Relaxed structures: Fm-3m Al(100) on P4/nmm BiOCl(001)

2 cells of Al(100) on 1 of BiOCl(001), with [010] along [100]; the film is strained by −2.1% and −2.1% in the plane and +2.5% along its normal. The learned potential PET-MAD placed the film on the substrate, for up to three pairs of terminations. DFT then relaxed up to 6 Å on each side of the interface, with the rest of the substrate held and the rest of the film rigid, and the same atoms of each slab alone.

The interface (Al12Bi6Cl6O6), relaxed in r2SCAN+rVV10:
30
Lattice="3.8929 0 0 0 3.8929 0 0 0 46.08" pbc="T T F"
Cl 1.946 0.005 6.525
Bi 3.888 1.946 7.901
O 3.892 0.004 9.155
O 1.945 1.949 9.154
Bi 1.944 0.005 10.404
Cl 0 1.946 11.743
Cl 1.946 0 13.918
Bi 0 1.946 15.248
O 0 0 16.507
O 1.946 1.946 16.507
Bi 1.946 0 17.765
Cl 0 1.946 19.095
Cl 1.946 0 21.27
Bi 0 1.946 22.575
O 1.946 1.946 23.823
O 0.001 3.892 23.823
Bi 1.947 3.892 25.068
Cl 0 1.945 26.388
Al 3.892 1.946 29.538
Al 1.945 3.892 29.558
Al 1.945 1.946 31.587
Al 3.892 3.892 31.587
Al 3.891 1.945 33.614
Al 1.945 3.892 33.627
Al 1.945 1.945 35.685
Al 3.891 3.892 35.685
Al 3.891 1.945 37.735
Al 1.944 3.891 37.735
Al 1.946 1.943 39.796
Al 3.892 3.89 39.796

The strained slab of Fm-3m Al(100) alone (Al12), relaxed in r2SCAN+rVV10:
12
Lattice="3.8929 0 0 0 3.8929 0 0 0 24" pbc="T T F"
Al 3.892 1.942 6.891
Al 1.945 3.889 6.891
Al 1.945 1.942 8.928
Al 3.892 3.889 8.928
Al 3.891 1.942 10.953
Al 1.945 3.888 10.953
Al 1.944 1.942 13.022
Al 3.891 3.888 13.022
Al 3.89 1.941 15.073
Al 1.944 3.888 15.073
Al 1.945 1.94 17.133
Al 3.892 3.886 17.133
